Relaxed surfaces of Sm2PbZrO7 (P4122)

Miller indices refer to the conventional cell with roughly a = 7.6 Å, c = 10.7 Å. A slab's termination, or an adsorbate's site, needn't be the most stable one. Unless it was free, the lattice is the bulk crystal's, which may come from another functional.

A (101) slab (56 O, 8 Pb, 16 Sm and 8 Zr atoms), relaxed in r2SCAN with the first 38 atoms held:
88
Lattice="7.5737 0 0 0 13.1167 0 0 0 27.8749" pbc="T T F"
O 3.433 5.669 11.837
O 5.682 1.907 11.885
O 0.248 5.64 11.93
O 1.892 8.423 11.945
O 4.048 12.141 11.906
O 7.371 12.139 11.961
O 1.912 2.196 12.111
O 5.661 8.732 12.142
Sm 1.927 -0.001 12.899
Pb 5.691 -0.001 12.899
Sm 0 3.297 12.872
Sm 3.787 3.273 12.906
Zr 1.89 6.557 12.899
Sm 5.688 6.557 12.899
Sm 0 9.817 12.926
Sm 3.787 9.841 12.893
O 5.661 4.382 13.657
O 1.912 10.918 13.687
O 7.371 0.975 13.837
O 4.048 0.973 13.892
O 1.892 4.691 13.853
O 0.248 7.474 13.868
O 5.682 11.207 13.914
O 3.433 7.446 13.961
O 1.93 0.298 15.428
O 3.525 3.109 15.403
O 0.202 3.161 15.383
O 5.643 6.855 15.431
O 7.326 9.71 15.449
O 4.141 9.631 15.507
Pb 0 1.097 15.983
Zr 3.787 1.093 15.988
Pb 1.883 4.371 15.991
Sm 5.647 4.371 15.991
Pb 0 7.644 15.999
Zr 3.787 7.648 15.994
Sm 1.885 10.929 15.991
Zr 5.684 10.929 15.991
O 5.591 4.31 8.948
O 3.541 7.375 9.243
O 0.147 7.458 9.157
O 7.236 1.03 9.291
O 1.946 4.708 9.258
O 5.607 11.226 9.256
O 4.295 0.872 9.365
Pb 7.477 5.387 9.798
Pb 1.88 8.573 9.822
Pb 7.468 12.105 9.825
Sm 1.873 2.269 9.899
Zr 5.661 2.363 9.884
Zr 3.888 5.336 9.874
Sm 5.62 8.674 9.869
Zr 3.864 12.104 9.932
O 1.93 12.78 10.078
O 0.237 9.965 10.175
O 3.484 10.011 10.163
O 3.863 3.32 10.514
O 7.486 3.317 10.485
O 5.627 6.434 10.495
O 4.141 12.225 16.37
O 7.326 12.152 16.436
O 5.646 1.91 16.534
O 0.231 5.59 16.535
O 3.502 5.631 16.515
O 1.919 8.394 16.588
O 3.325 1.268 17.939
O 5.691 10.712 17.988
O 0.338 1.278 18.062
O 1.878 3.977 18.07
O 4.234 7.728 18.07
O 5.687 4.483 18.246
O 7.196 7.69 18.208
O 1.913 10.946 18.167
Sm 3.613 5.248 18.909
Sm 0.18 5.262 18.948
Sm 0.035 12.109 19.015
Sm 3.758 12.125 19.005
Sm 5.727 2.203 19.05
Sm 1.902 8.737 19.065
Pb 5.687 8.992 19.191
Zr 1.9 2.088 19.342
O 5.674 0.044 19.596
O 1.921 6.518 19.646
O 3.627 3.137 19.91
O 3.873 9.819 19.945
O 7.514 9.829 19.946
O 1.908 0.162 19.991
O 0.164 3.15 19.956

A (112) slab (84 O, 12 Pb, 24 Sm and 12 Zr atoms), relaxed in r2SCAN:
132
Lattice="10.7108 0 0 0 15.1463 0 0 0 27.3762" pbc="T T F"
O 2.623 2.737 7.832
O 2.617 6.786 7.917
O 2.669 10.302 7.902
O 2.662 14.188 7.875
Pb 3.756 0.925 8.006
Sm 3.964 4.792 8.144
Zr 3.687 8.55 8.143
O 5.28 2.601 8.17
O 5.235 6.957 8.24
Sm 4.063 12.276 8.19
O 5.296 14.598 8.37
O 5.266 9.896 8.494
O 6.299 12.299 9.374
Pb 6.559 2.729 9.832
O 5.736 4.746 9.762
Pb 6.571 6.756 9.84
O 7.564 0.868 9.868
O 10.564 4.743 9.852
O 7.607 8.604 9.896
O 10.688 12.299 9.875
O 0.16 0.919 10.001
O 3.079 0.958 9.991
Sm 1.36 2.805 9.963
O 2.796 4.716 9.957
Sm 1.351 6.613 9.956
O 0.19 8.536 10.034
O 3.06 8.525 9.977
Sm 1.386 10.44 9.986
Zr 6.543 10.362 9.969
O 2.961 12.294 10.017
Sm 1.402 14.2 9.959
Zr 6.538 14.249 9.959
O 8.014 3.151 11.339
O 8.041 6.33 11.341
O 5.262 14.396 11.448
O 5.312 2.56 11.547
Zr 9.446 4.732 11.528
O 5.327 10.289 11.528
O 8.024 10.669 11.482
O 7.975 13.922 11.469
Sm 9.353 0.916 11.639
O 5.339 6.851 11.577
Sm 9.364 8.554 11.629
Pb 9.411 12.306 11.658
Zr 3.975 0.952 11.843
Sm 4.03 4.715 11.82
Pb 4.005 8.521 11.895
O 10.615 3.092 12.011
O 10.652 13.997 12.04
O 2.651 2.544 12.057
O 10.637 6.319 12.108
O 2.648 6.858 12.071
O 10.695 10.645 12.118
Sm 3.877 12.332 12.054
O 2.659 14.477 12.104
O 2.672 10.179 12.152
Sm 6.87 2.907 13.601
O 2.278 4.732 13.628
O 8.46 4.708 13.6
Zr 1.244 6.624 13.645
Sm 6.89 6.555 13.644
O 0.24 0.944 13.688
O 4.873 0.944 13.688
O 8.026 0.944 13.688
Pb 1.234 2.817 13.659
O 5.436 4.723 13.653
O 0.582 8.517 13.688
O 5.157 8.517 13.688
O 8.132 8.517 13.688
Zr 1.244 10.411 13.731
Sm 6.89 10.48 13.732
O 2.278 12.303 13.749
O 5.436 12.312 13.724
Pb 1.234 14.218 13.718
O 8.46 12.327 13.777
Sm 6.87 14.128 13.775
O 2.672 6.856 15.224
O 2.659 2.558 15.272
O 10.652 3.038 15.336
Sm 3.877 4.703 15.322
O 10.695 6.39 15.258
O 2.648 10.177 15.305
O 10.637 10.716 15.268
O 2.651 14.491 15.319
O 10.615 13.943 15.365
Zr 3.975 0.937 15.533
Pb 4.005 8.514 15.481
Sm 4.03 12.32 15.557
Sm 9.353 0.973 15.737
Pb 9.411 4.729 15.718
Sm 9.364 8.48 15.747
O 5.327 6.746 15.848
O 5.339 10.184 15.8
Zr 9.446 12.303 15.848
O 5.312 14.475 15.829
O 5.262 2.639 15.928
O 7.975 3.113 15.907
O 8.024 6.366 15.894
O 8.041 10.705 16.035
O 8.014 13.884 16.038
O 0.19 8.499 17.343
O 3.079 0.931 17.385
O 0.16 0.97 17.375
Sm 1.402 2.835 17.417
Zr 6.538 2.786 17.417
O 2.961 4.741 17.36
Sm 1.386 6.595 17.39
Zr 6.543 6.673 17.407
O 3.06 8.51 17.399
Sm 1.351 10.421 17.42
O 2.796 12.319 17.419
Sm 1.36 14.23 17.413
O 7.564 1.021 17.509
O 10.688 4.736 17.501
O 7.607 8.431 17.48
Pb 6.571 10.279 17.536
O 10.564 12.292 17.524
Pb 6.559 14.306 17.545
O 5.736 12.289 17.614
O 6.299 4.736 18.002
O 5.266 7.139 18.883
O 5.296 2.437 19.006
O 5.235 10.078 19.136
Sm 4.063 4.759 19.186
Zr 3.687 8.485 19.233
Sm 3.964 12.243 19.232
O 5.28 14.434 19.206
Pb 3.756 0.964 19.37
O 2.662 2.847 19.501
O 2.669 6.733 19.474
O 2.617 10.249 19.459
O 2.623 14.298 19.545

A (101) slab (56 O, 8 Pb, 16 Sm and 8 Zr atoms), relaxed in r2SCAN with the first 38 atoms held:
88
Lattice="7.5737 0 0 0 13.1167 0 0 0 27.8961" pbc="T T F"
O 5.682 1.907 11.906
O 3.433 5.669 11.858
O 4.048 12.141 11.927
O 0.248 5.64 11.952
O 1.892 8.423 11.966
O 7.371 12.139 11.982
O 1.912 2.196 12.132
O 5.661 8.732 12.163
Sm 1.927 -0.001 12.92
Pb 5.691 -0.001 12.92
Sm 0 3.297 12.893
Sm 3.787 3.273 12.927
Zr 1.89 6.557 12.92
Sm 5.688 6.557 12.92
Sm 0 9.817 12.948
Sm 3.787 9.841 12.914
O 5.661 4.382 13.678
O 1.912 10.918 13.709
O 4.048 0.973 13.914
O 7.371 0.975 13.859
O 1.892 4.691 13.875
O 0.248 7.474 13.889
O 5.682 11.207 13.935
O 3.433 7.446 13.983
O 1.93 0.298 15.449
O 3.525 3.109 15.424
O 0.202 3.161 15.404
O 5.643 6.855 15.452
O 4.141 9.631 15.528
O 7.326 9.71 15.47
Pb 0 1.097 16.004
Zr 3.787 1.093 16.009
Pb 1.883 4.371 16.012
Sm 5.647 4.371 16.012
Pb 0 7.644 16.021
Zr 3.787 7.648 16.015
Sm 1.885 10.929 16.012
Zr 5.684 10.929 16.012
O 5.597 3.452 8.169
O 5.615 4.794 8.665
O 3.537 7.401 9.246
O 0.144 7.48 9.169
O 7.306 0.965 9.298
O 1.952 4.716 9.313
O 5.61 11.189 9.293
O 4.273 0.797 9.377
Zr 5.69 2.192 9.824
Pb 7.514 5.433 9.819
Pb 1.874 8.586 9.842
Pb 7.494 12.055 9.849
Sm 1.895 2.311 9.904
Zr 3.851 5.398 9.901
Sm 5.616 8.669 9.888
Zr 3.85 12.044 9.967
O 3.501 9.979 10.248
O 1.941 12.747 10.186
O 0.231 9.948 10.257
O 7.419 3.345 10.428
O 3.974 3.374 10.451
O 5.617 6.427 10.542
O 4.18 12.262 16.405
O 3.513 5.617 16.532
O 1.898 8.43 16.51
O 5.649 1.902 16.567
O 0.234 5.586 16.565
O 7.346 12.127 16.551
O 3.357 1.297 17.964
O 0.381 1.348 18.065
O 1.891 4.001 18.105
O 4.028 7.768 18.095
O 5.553 10.613 18.062
O 7.281 7.7 18.2
O 2.145 10.892 18.208
O 5.694 4.501 18.279
Sm 3.813 12.355 18.849
Sm 3.62 5.295 18.927
Sm 1.771 8.616 18.896
Sm 0.185 5.256 18.981
Sm 5.795 2.245 19.096
Sm 0.13 12.111 19.057
Zr 1.912 2.151 19.381
Pb 5.829 8.913 19.414
O 5.758 0.06 19.62
O 1.894 6.501 19.735
O 3.647 3.159 19.933
O 0.198 9.962 19.903
O 1.959 0.2 19.986
O 0.181 3.173 20.021

A (201) slab (84 O, 12 Pb, 24 Sm and 12 Zr atoms), relaxed in r2SCAN with the first 47 atoms held:
132
Lattice="7.5737 0 0 0 22.7181 0 0 0 26.0656" pbc="T T F"
O 5.643 5.334 11.089
O 5.661 17.044 11.195
O 1.892 17.395 11.3
O 4.141 22.599 11.547
O 7.326 22.659 11.47
Sm 1.885 1.261 11.659
Zr 5.684 1.261 11.659
Sm 1.927 12.62 11.659
Pb 5.691 12.62 11.659
O 4.141 2.641 11.772
O 7.326 2.581 11.849
O 1.892 7.845 12.018
O 5.661 8.196 12.123
O 5.643 19.906 12.229
O 4.048 13.828 12.35
O 7.371 13.815 12.296
Sm 3.787 9.467 12.544
Sm 0 9.454 12.583
Pb 0 20.82 12.561
Zr 3.787 20.823 12.555
O 3.433 5.165 12.664
O 0.248 5.163 12.762
O 1.93 21.74 12.878
O 1.912 10.72 13.016
O 5.682 11.06 13.155
O 0.202 16.339 13.189
O 3.525 16.295 13.222
Zr 1.89 6.309 13.444
Sm 5.688 6.309 13.444
Pb 1.883 17.668 13.444
Sm 5.647 17.668 13.444
O 5.682 1.559 13.734
O 0.202 18.998 13.7
O 3.525 19.042 13.667
O 1.912 1.898 13.873
O 1.93 13.597 14.011
O 0.248 7.455 14.127
O 3.433 7.453 14.225
Sm 0 3.165 14.305
Sm 3.787 3.151 14.344
Pb 0 14.516 14.327
Zr 3.787 14.514 14.334
O 4.048 21.508 14.539
O 7.371 21.522 14.592
O 5.643 15.431 14.659
O 5.661 4.422 14.765
O 1.892 4.773 14.87
Pb 5.685 2.381 7.894
O 7.261 12.409 7.904
O 4.377 12.251 8.071
Sm 1.823 13.8 8.244
O 3.916 14.915 8.186
Zr 5.666 13.886 8.252
O 7.421 14.984 8.271
O 1.95 9.415 8.375
Sm 1.954 2.793 8.465
O 1.894 20.622 8.511
O 5.607 9.695 8.689
O 5.669 20.841 8.717
O 7.385 3.432 8.755
O 4.053 3.479 8.843
Pb 0.045 10.613 8.954
Zr 3.696 10.614 9.075
O 0.148 17.817 9.231
O 3.629 17.82 9.244
Sm 0.026 21.828 9.239
O 1.934 0.781 9.301
Sm 3.752 21.807 9.287
O 1.959 11.85 9.371
O 5.686 0.923 9.502
O 0.235 6.293 9.627
Zr 1.892 18.824 9.639
O 3.381 6.2 9.71
Pb 1.868 7.715 9.839
Sm 5.645 7.649 9.945
Sm 5.708 18.864 9.889
O 5.658 14.239 10.182
O 0.065 8.875 10.278
O 3.688 8.861 10.295
O 1.891 14.539 10.31
O 1.932 3.518 10.521
Sm 0.01 15.874 10.616
Sm 3.749 15.89 10.643
O 0.323 20.06 10.612
Zr 3.832 4.483 10.742
Pb 7.553 4.47 10.721
O 3.35 20.091 10.704
O 4.022 11.364 10.966
O 7.36 11.424 10.98
O 7.336 9.993 15.107
Sm 1.891 22.534 15.143
O 4.077 9.945 15.183
Zr 5.677 11.245 15.276
Sm 1.877 11.265 15.308
O 7.285 12.63 15.319
O 4.176 12.706 15.264
Pb 5.698 22.628 15.444
O 1.888 17.972 15.559
O 5.678 18.267 15.603
O 5.626 7.181 15.746
O 7.41 1.139 16.021
Zr 3.735 8.111 16.109
Sm 3.81 19.553 16.107
Sm 7.551 19.555 16.131
Pb 7.567 8.133 16.166
O 3.808 1.069 16.312
O 3.285 15.164 16.306
O 1.916 8.969 16.448
O 0.382 15.204 16.435
O 3.781 3.798 16.504
O 1.899 20.757 16.456
O 0.055 3.756 16.7
O 5.678 20.935 16.751
Sm 5.684 5.116 16.918
Pb 1.806 4.984 17.045
Sm 5.744 16.467 17.026
Zr 1.906 16.728 17.031
O 3.419 6.348 17.213
O 5.675 11.748 17.277
O 0.184 6.364 17.359
O 1.897 12.295 17.374
Sm 3.947 13.231 17.478
Sm 7.399 13.208 17.528
O 0.176 17.637 17.634
O 3.625 17.606 17.617
Zr 3.786 2.394 17.825
O 4.978 8.847 17.854
O 6.256 8.98 17.984
Pb 7.552 2.032 18.126
O 5.657 14.521 18.189
O 5.486 3.079 18.445
O 2.107 3.276 18.484

A (100) slab (56 O, 8 Pb, 16 Sm and 8 Zr atoms), relaxed in r2SCAN with the first 42 atoms held:
88
Lattice="7.5737 0 0 0 10.7093 0 0 0 28.9723" pbc="T T F"
O 7.326 6.663 11.503
O 0.248 9.401 11.503
Zr 1.89 0 11.765
Sm 5.688 0 11.765
Sm 1.885 5.355 11.765
Zr 5.684 5.355 11.765
O 0.248 1.308 12.026
O 7.326 4.047 12.026
O 3.433 1.339 12.119
O 4.141 4.016 12.119
O 5.682 6.327 13.621
O 1.912 6.693 13.639
Sm 0 8.032 13.625
O 5.661 9.371 13.639
O 1.892 9.737 13.621
O 5.643 1.705 13.66
Pb 0 2.677 13.669
Zr 3.787 2.677 13.662
O 1.93 3.65 13.66
Sm 3.787 8.032 13.666
O 0.202 1.339 15.349
O 3.525 1.369 15.304
O 4.048 3.985 15.304
O 7.371 4.016 15.349
Pb 1.883 0 15.552
Sm 5.647 0 15.552
Sm 1.927 5.355 15.552
Pb 5.691 5.355 15.552
O 4.048 6.724 15.8
O 7.371 6.693 15.754
O 3.525 9.34 15.8
O 0.202 9.371 15.754
Sm 3.787 2.677 17.437
O 1.93 7.059 17.443
Pb 0 8.032 17.435
Zr 3.787 8.032 17.442
O 5.643 9.005 17.443
O 1.892 0.973 17.482
O 5.661 1.339 17.464
Sm 0 2.677 17.479
O 1.912 4.016 17.464
O 5.682 4.382 17.482
O 0.045 1.291 7.779
O 3.692 1.274 7.775
O 3.881 4.081 7.775
O 7.528 4.063 7.779
Pb 1.872 0.183 8.017
Pb 5.701 5.172 8.017
Sm 1.941 5.406 8.147
Sm 5.633 10.658 8.147
O 7.317 6.595 8.226
O 0.257 9.469 8.226
O 4.22 6.671 8.345
O 3.354 9.393 8.345
Sm 3.787 2.677 9.731
Sm 0 2.677 9.804
O 1.937 7.008 9.843
Pb 0 8.032 9.806
Zr 3.787 8.032 9.823
O 5.637 9.056 9.843
O 1.884 1.083 9.941
O 5.662 1.298 9.886
O 1.912 4.057 9.886
O 5.69 4.272 9.941
O 4.131 6.706 11.441
O 3.442 9.358 11.441
O 4.158 6.7 18.981
O 3.416 9.364 18.981
O 7.278 6.678 19.054
O 0.296 9.386 19.054
Sm 1.88 5.497 19.245
Sm 5.694 10.567 19.245
Zr 5.703 5.386 19.532
Zr 1.87 10.678 19.532
O 0.138 1.254 19.744
O 7.436 4.101 19.744
O 3.636 1.261 19.77
O 3.938 4.094 19.77
Sm 3.787 8.032 20.941
Sm 0 8.032 21
Zr 3.787 2.677 21.139
O 1.901 6.754 21.057
O 5.672 9.31 21.057
O 5.679 6.418 21.214
O 1.895 9.646 21.214
Pb 0 2.677 21.377
O 5.517 2.514 22.02
O 2.056 2.84 22.02
